Relaxed structures from a DFT study of Sr(C5Me5)2 adsorbed on bare Cu(111)

They can include metastable forms and reference structures, such as a clean host or a free molecule. Learned potentials proposed many of the starting structures, and made any amorphous part.

A slab (C20Cu108H30Sr), relaxed in r2SCAN+rVV10 with the first 54 atoms held:
159
Lattice="13.0813 0 0 -6.5407 11.3288 0 0 0 30" pbc="T T F"
Cu 2.907 0 5
Cu 7.267 0 5
Cu 11.628 0 5
Cu 0.727 1.259 5
Cu 5.087 1.259 5
Cu 9.448 1.259 5
Cu -1.454 2.518 5
Cu 2.907 2.518 5
Cu 7.267 2.518 5
Cu 0.727 3.776 5
Cu 5.087 3.776 5
Cu 9.448 3.776 5
Cu -1.454 5.035 5
Cu 2.907 5.035 5
Cu 7.267 5.035 5
Cu -3.634 6.294 5
Cu 0.727 6.294 5
Cu 5.087 6.294 5
Cu -1.454 7.553 5
Cu 2.907 7.553 5
Cu 7.267 7.553 5
Cu -3.634 8.811 5
Cu 0.727 8.811 5
Cu 5.087 8.811 5
Cu -5.814 10.07 5
Cu -1.454 10.07 5
Cu 2.907 10.07 5
Cu 1.454 0 7.056
Cu 5.814 0 7.056
Cu 10.174 0 7.056
Cu -0.727 1.259 7.056
Cu 3.634 1.259 7.056
Cu 7.994 1.259 7.056
Cu 1.454 2.518 7.056
Cu 5.814 2.518 7.056
Cu 10.174 2.518 7.056
Cu -0.727 3.776 7.056
Cu 3.634 3.776 7.056
Cu 7.994 3.776 7.056
Cu -2.907 5.035 7.056
Cu 1.454 5.035 7.056
Cu 5.814 5.035 7.056
Cu -0.727 6.294 7.056
Cu 3.634 6.294 7.056
Cu 7.994 6.294 7.056
Cu -2.907 7.553 7.056
Cu 1.454 7.553 7.056
Cu 5.814 7.553 7.056
Cu -5.087 8.811 7.056
Cu -0.727 8.811 7.056
Cu 3.634 8.811 7.056
Cu -2.907 10.07 7.056
Cu 1.454 10.07 7.056
Cu 5.814 10.07 7.056
Cu 2.172 1.246 9.097
Cu 6.532 1.245 9.099
Cu 10.889 1.243 9.092
Cu -0.009 2.502 9.09
Cu 4.355 2.506 9.098
Cu 8.713 2.499 9.092
Cu -2.179 3.776 9.124
Cu 2.175 3.764 9.091
Cu 6.534 3.76 9.097
Cu -0.018 5.029 9.134
Cu 4.36 5.022 9.093
Cu 8.712 5.019 9.091
Cu -2.177 6.272 9.131
Cu 2.166 6.28 9.107
Cu 6.534 6.281 9.098
Cu -0.01 7.533 9.119
Cu 4.357 7.538 9.096
Cu 8.714 7.54 9.092
Cu -2.187 8.796 9.102
Cu 2.176 8.798 9.092
Cu 6.533 8.8 9.097
Cu -4.371 10.063 9.095
Cu -0.009 10.059 9.092
Cu 4.353 10.056 9.098
Cu -2.191 11.319 9.096
Cu 2.171 11.313 9.096
Cu 6.531 11.315 9.098
Cu 0.716 1.232 11.138
Cu 5.077 1.242 11.14
Cu 9.435 1.235 11.138
Cu 2.903 2.492 11.133
Cu 7.255 2.494 11.142
Cu 11.619 2.477 11.117
Cu 0.727 3.734 11.105
Cu 9.421 3.746 11.117
Cu 5.079 3.755 11.141
Cu 2.913 5.012 11.118
Cu 7.249 5.01 11.133
Cu 5.079 6.273 11.142
Cu 9.415 6.273 11.111
Cu 2.911 7.537 11.127
Cu 7.247 7.537 11.133
Cu -3.658 8.803 11.121
Cu 0.725 8.807 11.113
Cu 5.078 8.793 11.141
Cu -1.466 10.067 11.126
Cu 2.899 10.054 11.137
Cu 7.253 10.053 11.142
Cu -3.648 11.311 11.14
Cu 0.718 11.313 11.14
Cu 5.074 11.305 11.142
Cu 0.732 6.279 11.183
Cu -1.475 7.554 11.156
Cu -1.463 5.012 11.263
H 9.043 5.851 13.482
H -0.792 9.515 13.543
H 1.02 3.509 13.588
H -1.311 2.988 13.742
H 10.169 3.719 13.808
C -1.293 5.158 13.809
H 1.518 8.591 13.812
H 2.174 4.798 13.92
C 0.114 5.455 13.886
C -2 6.399 13.947
H 2.403 7.075 13.905
C 0.258 6.857 14.037
H -3.843 7.523 14.001
C -1.045 7.441 14.073
C -1.883 3.822 14.159
C 1.173 4.433 14.158
C -3.477 6.508 14.16
H -2.369 9.136 14.229
C 1.53 7.607 14.29
C -1.306 8.898 14.293
H 1.2 4.118 15.222
H 9.308 6.211 15.178
H -1.926 3.633 15.258
H -0.944 9.238 15.27
H 1.706 7.79 15.362
Sr -0.859 5.847 16.378
H -3.952 8.141 16.71
H -2.687 9.327 16.981
H 8.37 6.117 17.407
C -3.256 8.528 17.458
H -0.624 9.601 17.677
H 8.98 4.509 17.787
C -2.368 7.46 18.019
C 8.952 5.547 18.133
H 0.825 8.72 18.148
H -3.864 8.994 18.241
C -2.764 6.13 18.331
C -0.225 8.894 18.406
C -1.024 7.628 18.453
H 10.726 3.431 18.966
C -1.67 5.481 18.963
C -0.595 6.405 19.038
H 8.375 5.544 19.066
H 1.538 6.729 19.201
H -0.221 9.407 19.375
H -0.698 3.633 19.536
C -1.69 4.093 19.527
H 1.017 5.118 19.692
C 0.734 6.173 19.691
H -2.045 4.081 20.563
H 0.734 6.495 20.738

A slab (C20Cu108H30Sr), relaxed in r2SCAN+rVV10 with the first 54 atoms held:
159
Lattice="13.0813 0 0 -6.5407 11.3288 0 0 0 30" pbc="T T F"
Cu 2.907 0 5
Cu 7.267 0 5
Cu 11.628 0 5
Cu 0.727 1.259 5
Cu 5.087 1.259 5
Cu 9.448 1.259 5
Cu -1.454 2.518 5
Cu 2.907 2.518 5
Cu 7.267 2.518 5
Cu 0.727 3.776 5
Cu 5.087 3.776 5
Cu 9.448 3.776 5
Cu -1.454 5.035 5
Cu 2.907 5.035 5
Cu 7.267 5.035 5
Cu -3.634 6.294 5
Cu 0.727 6.294 5
Cu 5.087 6.294 5
Cu -1.454 7.553 5
Cu 2.907 7.553 5
Cu 7.267 7.553 5
Cu -3.634 8.811 5
Cu 0.727 8.811 5
Cu 5.087 8.811 5
Cu -5.814 10.07 5
Cu -1.454 10.07 5
Cu 2.907 10.07 5
Cu 1.454 0 7.056
Cu 5.814 0 7.056
Cu 10.174 0 7.056
Cu -0.727 1.259 7.056
Cu 3.634 1.259 7.056
Cu 7.994 1.259 7.056
Cu 1.454 2.518 7.056
Cu 5.814 2.518 7.056
Cu 10.174 2.518 7.056
Cu -0.727 3.776 7.056
Cu 3.634 3.776 7.056
Cu 7.994 3.776 7.056
Cu -2.907 5.035 7.056
Cu 1.454 5.035 7.056
Cu 5.814 5.035 7.056
Cu -0.727 6.294 7.056
Cu 3.634 6.294 7.056
Cu 7.994 6.294 7.056
Cu -2.907 7.553 7.056
Cu 1.454 7.553 7.056
Cu 5.814 7.553 7.056
Cu -5.087 8.811 7.056
Cu -0.727 8.811 7.056
Cu 3.634 8.811 7.056
Cu -2.907 10.07 7.056
Cu 1.454 10.07 7.056
Cu 5.814 10.07 7.056
Cu 2.172 1.246 9.097
Cu 6.532 1.245 9.099
Cu 10.889 1.243 9.092
Cu -0.009 2.502 9.09
Cu 4.355 2.506 9.097
Cu 8.713 2.499 9.092
Cu -2.18 3.777 9.124
Cu 2.174 3.764 9.092
Cu 6.534 3.76 9.098
Cu -0.02 5.026 9.131
Cu 4.36 5.022 9.094
Cu 8.712 5.02 9.09
Cu -2.176 6.274 9.134
Cu 2.169 6.28 9.102
Cu 6.534 6.28 9.097
Cu -0.012 7.534 9.119
Cu 4.357 7.538 9.096
Cu 8.714 7.541 9.091
Cu -2.185 8.793 9.106
Cu 2.176 8.798 9.092
Cu 6.533 8.8 9.097
Cu -4.371 10.063 9.093
Cu -0.009 10.06 9.092
Cu 4.353 10.056 9.099
Cu -2.191 11.318 9.096
Cu 2.171 11.313 9.096
Cu 6.53 11.314 9.098
Cu 0.715 1.231 11.135
Cu 5.076 1.241 11.141
Cu 9.434 1.235 11.138
Cu 2.904 2.492 11.132
Cu 7.253 2.494 11.142
Cu 11.617 2.477 11.116
Cu 0.725 3.736 11.109
Cu 9.417 3.747 11.116
Cu 5.079 3.755 11.141
Cu 2.911 5.012 11.121
Cu 7.25 5.011 11.136
Cu 5.079 6.273 11.142
Cu 9.414 6.273 11.107
Cu 2.91 7.538 11.126
Cu 7.248 7.537 11.133
Cu -3.657 8.803 11.119
Cu 0.723 8.808 11.114
Cu 5.078 8.793 11.14
Cu -1.467 10.066 11.127
Cu 2.898 10.054 11.138
Cu 7.253 10.052 11.142
Cu -3.647 11.311 11.141
Cu 0.717 11.313 11.139
Cu 5.074 11.305 11.141
Cu 0.736 6.276 11.158
Cu -1.47 7.551 11.178
Cu -1.467 5.011 11.267
H 0.782 3.349 13.484
H 8.999 6.076 13.579
H 1.816 8.17 13.579
H -1.609 3.01 13.783
H 9.943 3.881 13.756
C -1.39 5.167 13.806
H -0.265 9.459 13.825
C 0.031 5.324 13.944
C -1.976 6.477 13.891
H -3.713 7.764 13.925
H -2.012 9.282 13.903
H 2.023 4.488 14.002
C -0.927 7.42 14.04
C 0.311 6.708 14.074
C -2.121 3.901 14.155
C 0.985 4.191 14.16
H 2.464 6.643 14.163
C -3.425 6.737 14.156
C 1.645 7.351 14.291
C -1.071 8.889 14.297
H 0.919 3.778 15.179
H -3.702 6.567 15.217
H 10.854 3.741 15.254
H 1.733 7.791 15.292
H -1.037 9.137 15.369
Sr -1.091 5.909 16.377
H 2.735 6.043 16.751
H 2.492 4.324 17.02
H 0.953 2.811 17.544
C 2.431 5.305 17.497
H 2.134 8.072 17.625
H 0.601 8.931 17.747
C 1.064 5.572 18.049
H -0.647 2.575 18.241
C 1.226 8.167 18.223
H 3.19 5.32 18.286
C 0.302 3.103 18.372
C 0.53 6.848 18.378
C 0.119 4.588 18.451
C -0.994 5.256 19.032
C -0.739 6.652 18.985
H -1.491 8.678 19.004
H 10.64 3.653 19.175
H 1.527 8.579 19.193
H 0.758 2.699 19.283
H -2.666 7.475 19.534
C -1.605 7.737 19.549
H 10.011 5.234 19.635
C -2.183 4.597 19.663
H -1.356 7.954 20.594
H -2.005 4.359 20.718

A slab (C20Cu108H30Sr), relaxed in r2SCAN+rVV10 with the first 54 atoms held:
159
Lattice="13.0813 0 0 -6.5407 11.3288 0 0 0 30" pbc="T T F"
Cu 2.907 0 5
Cu 7.267 0 5
Cu 11.628 0 5
Cu 0.727 1.259 5
Cu 5.087 1.259 5
Cu 9.448 1.259 5
Cu -1.454 2.518 5
Cu 2.907 2.518 5
Cu 7.267 2.518 5
Cu 0.727 3.776 5
Cu 5.087 3.776 5
Cu 9.448 3.776 5
Cu -1.454 5.035 5
Cu 2.907 5.035 5
Cu 7.267 5.035 5
Cu -3.634 6.294 5
Cu 0.727 6.294 5
Cu 5.087 6.294 5
Cu -1.454 7.553 5
Cu 2.907 7.553 5
Cu 7.267 7.553 5
Cu -3.634 8.811 5
Cu 0.727 8.811 5
Cu 5.087 8.811 5
Cu -5.814 10.07 5
Cu -1.454 10.07 5
Cu 2.907 10.07 5
Cu 1.454 0 7.056
Cu 5.814 0 7.056
Cu 10.174 0 7.056
Cu -0.727 1.259 7.056
Cu 3.634 1.259 7.056
Cu 7.994 1.259 7.056
Cu 1.454 2.518 7.056
Cu 5.814 2.518 7.056
Cu 10.174 2.518 7.056
Cu -0.727 3.776 7.056
Cu 3.634 3.776 7.056
Cu 7.994 3.776 7.056
Cu -2.907 5.035 7.056
Cu 1.454 5.035 7.056
Cu 5.814 5.035 7.056
Cu -0.727 6.294 7.056
Cu 3.634 6.294 7.056
Cu 7.994 6.294 7.056
Cu -2.907 7.553 7.056
Cu 1.454 7.553 7.056
Cu 5.814 7.553 7.056
Cu -5.087 8.811 7.056
Cu -0.727 8.811 7.056
Cu 3.634 8.811 7.056
Cu -2.907 10.07 7.056
Cu 1.454 10.07 7.056
Cu 5.814 10.07 7.056
Cu 2.172 1.246 9.097
Cu 6.532 1.244 9.099
Cu 10.888 1.242 9.091
Cu -0.009 2.502 9.089
Cu 4.354 2.505 9.097
Cu 8.713 2.498 9.091
Cu -2.179 3.776 9.124
Cu 2.174 3.764 9.091
Cu 6.533 3.759 9.097
Cu -0.02 5.028 9.135
Cu 4.359 5.022 9.093
Cu 8.712 5.019 9.09
Cu -2.177 6.271 9.133
Cu 2.166 6.28 9.106
Cu 6.533 6.28 9.097
Cu -0.01 7.533 9.118
Cu 4.356 7.538 9.096
Cu 8.713 7.54 9.092
Cu -2.187 8.795 9.102
Cu 2.176 8.797 9.093
Cu 6.532 8.8 9.097
Cu -4.372 10.062 9.094
Cu -0.01 10.058 9.092
Cu 4.352 10.055 9.099
Cu -2.191 11.318 9.096
Cu 2.17 11.312 9.096
Cu 6.53 11.314 9.098
Cu 0.715 1.231 11.136
Cu 5.076 1.241 11.141
Cu 9.433 1.234 11.137
Cu 2.903 2.492 11.133
Cu 7.253 2.493 11.142
Cu 11.618 2.474 11.114
Cu 0.726 3.735 11.105
Cu 9.417 3.745 11.114
Cu 5.078 3.755 11.141
Cu 2.911 5.011 11.119
Cu 7.248 5.01 11.133
Cu 5.077 6.272 11.141
Cu 9.414 6.272 11.109
Cu 2.909 7.537 11.128
Cu 7.246 7.537 11.132
Cu -3.656 8.803 11.121
Cu 0.724 8.806 11.115
Cu 5.077 8.792 11.141
Cu -1.467 10.065 11.127
Cu 2.898 10.052 11.139
Cu 7.253 10.052 11.141
Cu -3.648 11.311 11.141
Cu 0.717 11.312 11.14
Cu 5.073 11.303 11.142
Cu 0.732 6.278 11.178
Cu -1.474 7.553 11.155
Cu -1.468 5.008 11.273
H 9.012 5.989 13.44
H 0.845 3.334 13.574
H -0.551 9.432 13.619
H -1.518 2.946 13.726
H 10.009 3.77 13.786
C -1.371 5.112 13.794
H 1.636 8.376 13.843
H 2.069 4.553 13.919
C 0.05 5.326 13.882
C -2.004 6.391 13.944
H 2.43 6.809 13.909
C 0.276 6.716 14.043
H -3.775 7.624 14.03
C -2.04 3.812 14.141
C 1.048 4.244 14.15
C -3.474 6.582 14.148
C -0.991 7.374 14.08
H -2.206 9.154 14.143
C 1.591 7.385 14.306
C -1.173 8.843 14.305
H 9.281 6.262 15.149
H 10.98 3.625 15.24
H 1.053 3.92 15.212
H -0.886 9.146 15.32
H 1.781 7.539 15.38
Sr -0.896 5.737 16.371
H -3.069 8.844 16.684
H -4.355 7.697 17.024
H 8.425 5.543 17.409
C -3.495 8.205 17.462
H -1.078 9.563 17.665
H 0.509 8.84 17.913
C -2.501 7.235 18.025
H 9.168 4.085 18.053
C 9.025 5.154 18.234
H -3.885 8.872 18.239
C -0.512 8.888 18.308
C -2.755 5.882 18.382
C -1.169 7.545 18.408
H 11.058 3.243 19.049
C -1.58 5.36 18.992
C -0.601 6.389 19.008
H 8.409 5.235 19.136
H 1.484 6.951 19.102
H -0.437 9.373 19.288
H -0.399 3.653 19.597
C -1.438 3.993 19.587
H 1.163 5.297 19.625
C 0.763 6.314 19.622
H -1.783 3.965 20.627
H 0.756 6.647 20.666

The free adsorbate (C20H30Sr), relaxed in r2SCAN+rVV10:
51
C20H30Sr
Sr -0.596 0.404 0.143
C -3.071 0.894 -2.604
C -1.648 0.467 -2.412
C -0.507 1.313 -2.466
C -0.508 2.788 -2.728
C 0.65 0.502 -2.318
C 2.067 0.977 -2.407
C 0.225 -0.846 -2.176
C 1.113 -2.049 -2.11
C -1.194 -0.867 -2.23
C -2.051 -2.096 -2.193
H -3.243 1.923 -2.276
H -3.372 0.853 -3.657
H -3.773 0.256 -2.06
H 0.319 3.297 -2.226
H -0.404 3.012 -3.796
H -1.435 3.266 -2.401
H 2.401 1.066 -3.448
H 2.757 0.293 -1.91
H 2.206 1.963 -1.953
H 2.073 -1.825 -1.638
H 0.658 -2.866 -1.545
H 1.336 -2.442 -3.108
H -2.16 -2.548 -3.186
H -3.063 -1.882 -1.838
H -1.633 -2.871 -1.545
C 1.585 2.364 2.436
C 0.955 1.008 2.345
C 1.554 -0.149 1.78
C 2.932 -0.221 1.197
C 0.663 -1.24 1.966
C 0.929 -2.671 1.613
C -0.486 -0.756 2.647
C -1.637 -1.591 3.118
C -0.306 0.633 2.883
C -1.238 1.522 3.649
H 2.227 2.58 1.578
H 2.216 2.463 3.327
H 0.84 3.162 2.497
H 3.689 -0.405 1.968
H 3.216 0.707 0.695
H 3.025 -1.026 0.465
H 1.697 -2.761 0.844
H 0.037 -3.184 1.242
H 1.278 -3.244 2.48
H -2.576 -1.03 3.146
H -1.796 -2.465 2.482
H -1.477 -1.972 4.133
H -1.001 1.537 4.719
H -1.195 2.561 3.31
H -2.278 1.194 3.569

A slab (C20Cu108H30Sr), relaxed in rev-vdW-DF2 with the first 54 atoms held:
159
Lattice="13.2553 0 0 -6.6277 11.4794 0 0 0 30.399" pbc="T T F"
Cu 2.946 0 5.066
Cu 7.364 0 5.066
Cu 11.783 0 5.066
Cu 0.737 1.276 5.066
Cu 5.155 1.276 5.066
Cu 9.574 1.276 5.066
Cu -1.473 2.551 5.066
Cu 2.946 2.551 5.066
Cu 7.364 2.551 5.066
Cu 0.737 3.826 5.066
Cu 5.155 3.826 5.066
Cu 9.574 3.826 5.066
Cu -1.473 5.102 5.066
Cu 2.946 5.102 5.066
Cu 7.364 5.102 5.066
Cu -3.682 6.378 5.066
Cu 0.737 6.378 5.066
Cu 5.155 6.378 5.066
Cu -1.473 7.654 5.066
Cu 2.946 7.654 5.066
Cu 7.364 7.654 5.066
Cu -3.682 8.928 5.066
Cu 0.737 8.928 5.066
Cu 5.155 8.928 5.066
Cu -5.891 10.204 5.066
Cu -1.473 10.204 5.066
Cu 2.946 10.204 5.066
Cu 1.473 0 7.15
Cu 5.891 0 7.15
Cu 10.309 0 7.15
Cu -0.737 1.276 7.15
Cu 3.682 1.276 7.15
Cu 8.1 1.276 7.15
Cu 1.473 2.551 7.15
Cu 5.891 2.551 7.15
Cu 10.309 2.551 7.15
Cu -0.737 3.826 7.15
Cu 3.682 3.826 7.15
Cu 8.1 3.826 7.15
Cu -2.946 5.102 7.15
Cu 1.473 5.102 7.15
Cu 5.891 5.102 7.15
Cu -0.737 6.378 7.15
Cu 3.682 6.378 7.15
Cu 8.1 6.378 7.15
Cu -2.946 7.654 7.15
Cu 1.473 7.654 7.15
Cu 5.891 7.654 7.15
Cu -5.155 8.928 7.15
Cu -0.737 8.928 7.15
Cu 3.682 8.928 7.15
Cu -2.946 10.204 7.15
Cu 1.473 10.204 7.15
Cu 5.891 10.204 7.15
Cu 2.199 1.258 9.218
Cu 6.616 1.257 9.218
Cu 11.032 1.256 9.212
Cu -0.012 2.531 9.21
Cu 4.41 2.534 9.217
Cu 8.826 2.529 9.213
Cu 2.2 3.809 9.212
Cu 6.617 3.807 9.219
Cu 11.042 3.822 9.239
Cu -0.023 5.088 9.244
Cu 4.413 5.084 9.216
Cu 8.825 5.082 9.208
Cu -2.209 6.354 9.248
Cu 2.197 6.359 9.219
Cu 6.618 6.359 9.216
Cu -0.014 7.631 9.233
Cu 4.412 7.634 9.217
Cu 8.826 7.638 9.21
Cu -2.216 8.903 9.226
Cu 2.201 8.911 9.213
Cu 6.618 8.912 9.218
Cu -4.431 10.191 9.214
Cu -0.012 10.188 9.213
Cu 4.408 10.185 9.219
Cu -2.222 11.463 9.216
Cu 2.198 11.459 9.217
Cu 6.615 11.461 9.217
Cu 0.72 1.243 11.283
Cu 5.138 1.248 11.29
Cu 9.556 1.245 11.289
Cu 2.934 2.52 11.285
Cu 7.345 2.52 11.291
Cu 11.765 2.51 11.269
Cu 0.726 3.788 11.261
Cu 5.141 3.798 11.292
Cu 9.541 3.792 11.266
Cu 2.94 5.069 11.275
Cu 7.343 5.073 11.289
Cu 0.738 6.35 11.297
Cu 5.141 6.349 11.29
Cu 9.537 6.348 11.254
Cu -1.489 7.633 11.329
Cu 2.94 7.631 11.277
Cu 7.342 7.628 11.284
Cu -3.705 8.91 11.27
Cu 0.727 8.911 11.266
Cu 5.141 8.902 11.291
Cu -1.493 10.185 11.278
Cu 2.932 10.178 11.291
Cu 7.347 10.178 11.291
Cu 5.137 11.45 11.291
Cu -3.7 11.453 11.292
Cu 0.721 11.454 11.288
Cu -1.492 5.075 11.401
H 0.372 3.149 13.71
H 9.25 6.64 13.837
H 2.215 7.594 13.76
H 9.812 4.315 13.938
H 0.328 9.342 13.986
H 11.181 3.196 14.083
C -1.503 5.294 14.104
H -3.356 8.262 14.142
C -1.855 6.692 14.156
H -1.427 9.462 14.191
C -0.079 5.198 14.266
C -0.653 7.439 14.323
H 1.758 4.051 14.354
C 10.797 4.173 14.41
C 0.442 6.519 14.385
C -3.244 7.2 14.405
C 0.672 3.912 14.452
C -0.533 8.922 14.535
H 2.55 6.054 14.572
C 1.875 6.921 14.572
H 0.493 3.453 15.445
H 10.585 4.058 15.509
H -3.554 7.112 15.478
H 2.033 7.475 15.513
H -0.375 9.19 15.6
Sr -1.155 6.03 16.666
H 2.632 5.377 17.278
H 1.916 3.768 17.473
H 2.397 7.547 17.796
C 2.088 4.729 17.982
H 1.12 8.759 18.018
H 0.026 2.665 18.094
C 0.809 5.355 18.459
C 1.574 7.855 18.458
C 0.581 6.748 18.668
H -1.578 2.854 18.829
H 2.776 4.521 18.822
C -0.522 3.158 18.913
C -0.356 4.651 18.89
H -1.018 9.048 19.036
C -0.721 6.904 19.228
C -1.3 5.608 19.369
H 2.035 8.172 19.41
H 10.177 4.376 19.585
H -2.428 8.175 19.673
C -1.327 8.204 19.674
H -3.364 6.111 19.834
H -0.144 2.715 19.852
C -2.634 5.3 19.988
H -1.023 8.467 20.703
H -2.556 5.157 21.081

A slab (C20Cu108H30Sr), relaxed in vdW-DF2 with the first 54 atoms held:
159
Lattice="13.7917 0 0 -6.8958 11.9439 0 0 0 31.629" pbc="T T F"
Cu 3.065 0 5.271
Cu 7.662 0 5.271
Cu 12.259 0 5.271
Cu 0.766 1.327 5.271
Cu 5.363 1.327 5.271
Cu 9.961 1.327 5.271
Cu -1.533 2.655 5.271
Cu 3.065 2.655 5.271
Cu 7.662 2.655 5.271
Cu 0.767 3.981 5.271
Cu 5.363 3.981 5.271
Cu 9.961 3.981 5.271
Cu -1.533 5.308 5.271
Cu 3.065 5.308 5.271
Cu 7.662 5.308 5.271
Cu -3.831 6.636 5.271
Cu 0.766 6.636 5.271
Cu 5.363 6.636 5.271
Cu -1.533 7.963 5.271
Cu 3.065 7.963 5.271
Cu 7.662 7.963 5.271
Cu -3.831 9.289 5.271
Cu 0.767 9.289 5.271
Cu 5.363 9.289 5.271
Cu -6.13 10.617 5.271
Cu -1.533 10.617 5.271
Cu 3.065 10.617 5.271
Cu 1.533 0 7.439
Cu 6.13 0 7.439
Cu 10.726 0 7.439
Cu -0.766 1.327 7.439
Cu 3.831 1.327 7.439
Cu 8.428 1.327 7.439
Cu 1.533 2.655 7.439
Cu 6.13 2.655 7.439
Cu 10.726 2.655 7.439
Cu -0.766 3.981 7.439
Cu 3.831 3.981 7.439
Cu 8.428 3.981 7.439
Cu -3.065 5.308 7.439
Cu 1.533 5.308 7.439
Cu 6.13 5.308 7.439
Cu -0.767 6.636 7.439
Cu 3.831 6.636 7.439
Cu 8.428 6.636 7.439
Cu -3.065 7.963 7.439
Cu 1.533 7.963 7.439
Cu 6.13 7.963 7.439
Cu -5.363 9.289 7.439
Cu -0.767 9.289 7.439
Cu 3.831 9.289 7.439
Cu -3.065 10.617 7.439
Cu 1.533 10.617 7.439
Cu 6.13 10.617 7.439
Cu 2.282 1.299 9.589
Cu 6.879 1.3 9.59
Cu 11.475 1.298 9.587
Cu -0.017 2.624 9.585
Cu 4.582 2.627 9.589
Cu 9.178 2.623 9.587
Cu 2.284 3.953 9.585
Cu 6.88 3.952 9.59
Cu 11.479 3.958 9.596
Cu -0.02 5.28 9.595
Cu 4.585 5.281 9.588
Cu 9.176 5.278 9.582
Cu -2.311 6.606 9.598
Cu 2.284 6.608 9.587
Cu 6.88 6.608 9.589
Cu -0.019 7.934 9.592
Cu 4.583 7.934 9.59
Cu 9.177 7.937 9.583
Cu -2.314 9.259 9.592
Cu 2.285 9.262 9.586
Cu 6.88 9.263 9.589
Cu -4.615 10.592 9.587
Cu -0.017 10.591 9.585
Cu 4.582 10.589 9.59
Cu -2.317 11.918 9.587
Cu 2.282 11.915 9.589
Cu 6.879 11.915 9.589
Cu 0.742 1.282 11.749
Cu 3.045 2.61 11.747
Cu 12.234 2.607 11.741
Cu 0.747 3.93 11.732
Cu 9.93 3.938 11.739
Cu 3.047 5.264 11.74
Cu 0.749 6.593 11.74
Cu 9.925 6.592 11.723
Cu 3.045 7.923 11.748
Cu 7.635 7.922 11.748
Cu -3.858 9.252 11.74
Cu 0.745 9.254 11.731
Cu -1.56 10.579 11.741
Cu 0.742 11.904 11.749
Cu 5.339 1.285 11.752
Cu 9.936 1.285 11.752
Cu 7.637 2.611 11.753
Cu 5.341 3.939 11.752
Cu -1.554 5.269 11.778
Cu 7.636 5.266 11.752
Cu 5.341 6.593 11.752
Cu -1.557 7.922 11.764
Cu 5.34 9.248 11.753
Cu 3.042 10.576 11.752
Cu 7.638 10.575 11.752
Cu -3.856 11.902 11.753
Cu 5.339 11.902 11.753
H 0.875 3.787 14.331
H 2.305 7.584 14.428
H 0.103 9.68 14.545
H -3.953 6.873 14.626
H 10.46 4.577 14.724
H -1.952 3.494 14.901
H -3.372 8.512 14.911
C -1.448 5.599 15.116
C -1.838 6.983 15.12
C -3.265 7.473 15.23
H -1.532 9.758 15.188
C 0.8 4.269 15.317
C -2.393 4.425 15.264
C -0.024 5.538 15.266
C -0.653 7.773 15.269
C -0.558 9.285 15.327
C 0.466 6.88 15.351
C 1.912 7.32 15.421
H 1.821 4.462 15.652
H 2.562 6.537 15.819
H 0.37 3.515 15.99
H 2.036 8.208 16.049
H 11.107 4.231 16.321
H -3.663 7.426 16.266
H -0.149 9.647 16.281
Sr -1.115 6.416 17.711
H 2.764 5.755 18.247
H 1.99 4.185 18.438
H 2.484 7.975 18.522
H 1.284 9.208 18.9
C 2.218 5.123 18.953
H 0.103 3.094 19.325
C 1.769 8.302 19.28
C 0.971 5.805 19.477
C 0.772 7.215 19.623
H 2.914 4.876 19.764
C -0.171 5.138 20.029
H -0.746 9.57 20.049
H -1.382 3.343 20.246
C -0.331 3.638 20.17
H 2.352 8.607 20.158
C -0.493 7.419 20.265
C -1.075 6.135 20.518
C -1.049 8.756 20.713
H -2.142 8.756 20.755
H -2.85 4.954 20.966
H 0.166 3.259 21.072
H -3.078 6.69 21.166
C -2.357 5.877 21.284
H -0.698 9.026 21.717
H -2.174 5.776 22.361

The free adsorbate (C20H30Sr), relaxed in rev-vdW-DF2:
51
C20H30Sr
Sr -0.367 -0.542 -0.285
C 1.152 -3.37 1.591
C 0.434 -2.078 1.857
C 1.056 -0.811 2.062
C 2.535 -0.552 2.067
C 0.033 0.138 2.36
C 0.24 1.571 2.758
C -1.22 -0.543 2.335
C -2.554 0.065 2.661
C -0.972 -1.914 2.027
C -2.002 -3.006 1.971
H 1.453 -3.876 2.526
H 0.528 -4.09 1.038
H 2.076 -3.221 1.01
H 2.767 0.508 1.891
H 2.995 -0.823 3.035
H 3.067 -1.135 1.297
H 0.318 1.682 3.855
H -0.591 2.217 2.436
H 1.164 1.989 2.332
H -2.771 0.031 3.744
H -2.61 1.125 2.367
H -3.386 -0.459 2.163
H -1.712 -3.82 1.288
H -2.987 -2.636 1.643
H -2.163 -3.474 2.959
C 2.196 2.156 -0.796
C 1.039 1.503 -1.496
C -0.317 1.945 -1.476
C -0.85 3.135 -0.73
C -1.062 1.121 -2.369
C -2.517 1.286 -2.705
C -0.168 0.168 -2.941
C -0.516 -0.851 -3.989
C 1.13 0.402 -2.399
C 2.391 -0.323 -2.772
H 1.883 2.677 0.121
H 2.687 2.91 -1.437
H 2.974 1.431 -0.511
H -0.87 4.041 -1.362
H -0.237 3.375 0.151
H -1.882 2.98 -0.376
H -3.098 1.676 -1.854
H -2.985 0.339 -3.018
H -2.671 1.997 -3.537
H 0.122 -1.748 -3.929
H -1.563 -1.186 -3.915
H -0.391 -0.452 -5.011
H 2.917 0.166 -3.612
H 3.11 -0.362 -1.938
H 2.199 -1.36 -3.09
